Relaxed structures from a DFT study of the aqueous equilibrium [VO2F2]⁻ + H2O ⇌ [VO2F2(OH)]²⁻ + H⁺

They can include metastable forms and fragments. Learned potentials proposed many of the starting structures.

A dissolved species (2 F, 1 H, 3 O and 1 V atoms, charge -2, singlet), relaxed in B3LYP-D4 in a continuum of water:
7
pbc="F F F"
V -0.386 -0.093 -0.197
F 1.185 0.089 -1.307
F -1.521 -0.155 1.327
O -1.239 1.056 -0.998
O 0.922 0.293 1.168
O -0.743 -1.604 -0.731
H 1.782 0.414 0.737

A dissolved species (2 F, 1 H, 3 O and 1 V atoms, charge -2, singlet), relaxed in B3LYP-D4 in a continuum of water:
7
pbc="F F F"
V -0.235 0.162 -0.284
F -0.645 -0.795 1.338
F -2.152 0.079 -0.415
O 1.541 -0.448 0.173
O -0.082 1.777 -0.079
O -0.019 -0.219 -1.867
H 1.593 -0.556 1.134

A dissolved species with 12 outer waters (2 F, 25 H, 15 O and 1 V atoms, charge -2, singlet), relaxed in B3LYP-D4 in a continuum of water:
43
pbc="F F F"
V -0.722 -0.745 -0.337
F 0.382 -0.875 -1.938
F -1.367 -0.579 1.47
O -1.641 0.476 -0.938
O 0.948 -0.452 0.524
O -1.391 -2.214 -0.573
H 1.764 -0.481 -0.016
O -1.457 1.914 2.595
H -1.374 0.966 2.359
H -2.087 2.236 1.91
O 1.91 1.27 -2.542
H 1.377 1.96 -2.09
H 1.336 0.477 -2.459
O 1.591 -1.111 3.064
H 1.585 -0.263 3.532
H 1.334 -0.879 2.133
O 2.427 -2.621 -1.807
H 1.65 -2.042 -1.976
H 3.044 -2.006 -1.368
O 3.494 -0.162 -0.795
H 3.073 0.49 -1.406
H 4.034 0.357 -0.181
O 0.705 -4.132 -0.189
H -0.069 -3.533 -0.262
H 1.408 -3.661 -0.693
O 1.035 2.184 1.358
H 1.065 1.232 1.09
H 0.198 2.235 1.873
O -3.157 2.419 0.419
H -2.855 3.281 0.052
H -2.674 1.749 -0.113
O -1.962 4.691 -0.698
H -1.676 5.325 -0.023
H -1.171 4.12 -0.863
O 0.096 -6.505 -1.434
H 0.324 -7.197 -0.796
H 0.323 -5.658 -0.976
O 0.026 2.829 -1.107
H -0.588 2.064 -1.156
H 0.438 2.711 -0.212
O -4.095 -0.191 1.649
H -4.14 0.727 1.333
H -3.141 -0.403 1.587

A dissolved species with 12 outer waters (2 F, 25 H, 15 O and 1 V atoms, charge -2, singlet), relaxed in B3LYP-D4 in a continuum of water:
43
pbc="F F F"
V 0.364 0.068 1.37
F 1.578 -0.947 0.28
F -0.402 1.262 2.638
O -0.356 0.789 0.065
O 1.962 0.657 2.167
O -0.469 -1.249 1.888
H 2.782 0.489 1.65
O 4.394 0.451 0.758
H 4.879 1.259 0.98
H 4.157 0.551 -0.198
O -2.263 0.055 -1.779
H -1.642 0.339 -1.068
H -1.666 -0.317 -2.466
O 1.075 1.214 -2.296
H 0.672 0.49 -2.825
H 0.621 1.138 -1.427
O 3.696 0.615 -1.89
H 4.2 1.278 -2.386
H 2.742 0.847 -2.042
O -3.091 1.609 2.339
H -3.305 0.657 2.216
H -2.117 1.594 2.454
O -3.599 -1.951 -0.602
H -4.389 -2.203 -1.101
H -3.167 -1.207 -1.108
O -3.297 -1.178 2.062
H -2.317 -1.232 2.069
H -3.533 -1.445 1.147
O -0.254 -0.968 -3.42
H 0.097 -1.671 -2.804
H -0.247 -1.351 -4.31
O -1.322 -3.356 0.189
H -1.01 -2.68 0.83
H -2.17 -2.984 -0.141
O 0.696 -2.658 -1.568
H -0.066 -3.004 -1.044
H 1.105 -2.016 -0.942
O -0.76 3.54 -0.054
H -0.63 3.748 -0.991
H -0.602 2.571 0.001
O 2.28 2.661 3.922
H 2.157 1.916 3.271
H 3.216 2.621 4.165

A dissolved species with 12 outer waters (2 F, 27 H, 16 O and 1 V atoms, charge -2, singlet), relaxed in B3LYP-D4 in a continuum of water:
46
pbc="F F F"
V -0.326 0.13 -1.233
F 1.263 1.304 -1.688
F 1.036 -1.15 -1.525
O -1.192 0.043 -2.598
O -0.889 1.756 -0.416
O -1.081 -0.784 -0.093
O 2.146 0.981 2.626
H -0.581 2.56 -0.876
H 1.205 1.271 2.523
H 2.56 1.15 1.746
O -0.444 1.815 2.282
H -1.08 1.116 2.533
H -0.548 1.858 1.298
O 0.046 -2.862 1.364
H 0.817 -2.455 1.822
H -0.357 -2.125 0.854
O -3.449 1.796 0.506
H -3.337 1.134 1.216
H -2.545 1.835 0.1
O -3.725 -1.175 -2.668
H -2.826 -0.784 -2.659
H -4.272 -0.527 -2.167
O 0.516 3.852 -1.954
H 1.031 4.41 -1.352
H 0.972 2.981 -1.943
O 3.305 -1.581 -0.099
H 3.002 -1.742 0.822
H 2.477 -1.505 -0.62
O -5.22 0.724 -1.258
H -4.581 1.114 -0.603
H -5.911 0.313 -0.716
O 1.095 -4.556 -0.53
H 0.716 -3.961 0.165
H 1.025 -5.446 -0.155
O -2.421 -0.217 2.23
H -2.691 -1 2.732
H -1.963 -0.557 1.425
O 2.281 -1.7 2.506
H 2.216 -0.713 2.644
H 2.709 -2.06 3.297
O 3.32 1.204 0.116
H 3.464 0.231 0.042
H 2.577 1.358 -0.504
O 3.186 0.553 -3.449
H 4 0.636 -2.931
H 2.472 0.775 -2.812

A dissolved species with 12 outer waters (2 F, 27 H, 16 O and 1 V atoms, charge -2, singlet), relaxed in B3LYP-D4 in a continuum of water:
46
pbc="F F F"
V 0.562 -1.518 -0.605
F 2.067 -0.415 -1.015
F 1.808 -2.844 -1.077
O -0.613 -2.02 -1.623
O -0.252 0.218 -0.379
O 0.267 -2.077 0.924
O 2.134 1.586 2.202
H 0.397 0.887 -0.112
H 1.455 0.939 2.495
H 1.721 2.115 1.477
O -0.249 1.735 -3.888
H -0.936 1.853 -3.189
H -0.276 0.766 -4.068
O -2.246 -2.776 1.837
H -1.334 -2.557 1.533
H -2.253 -3.742 1.911
O 1.924 2.03 -2.189
H 1.177 1.941 -2.83
H 2.022 1.132 -1.805
O -2.023 1.696 -1.775
H -2.072 2.444 -1.149
H -1.405 1.072 -1.312
O 0.292 -0.336 3.051
H 0.495 -0.798 3.878
H 0.332 -1.024 2.344
O -3.275 -1.97 -0.671
H -3.05 -2.258 0.24
H -2.399 -1.956 -1.109
O -1.923 0.791 1.661
H -1.395 0.48 0.879
H -1.348 0.533 2.406
O -0.374 -1.038 -4.231
H -1.177 -1.297 -4.709
H -0.49 -1.407 -3.326
O 1.089 -4.458 2.072
H 0.598 -4.492 2.907
H 0.804 -3.613 1.658
O 1.111 3.173 0.199
H 1.323 2.836 -0.705
H 0.134 3.257 0.254
O 4.334 0.178 1.383
H 3.54 0.697 1.67
H 5.034 0.446 1.996
O -1.666 3.294 0.582
H -1.813 2.475 1.12
H -2.051 4.023 1.09
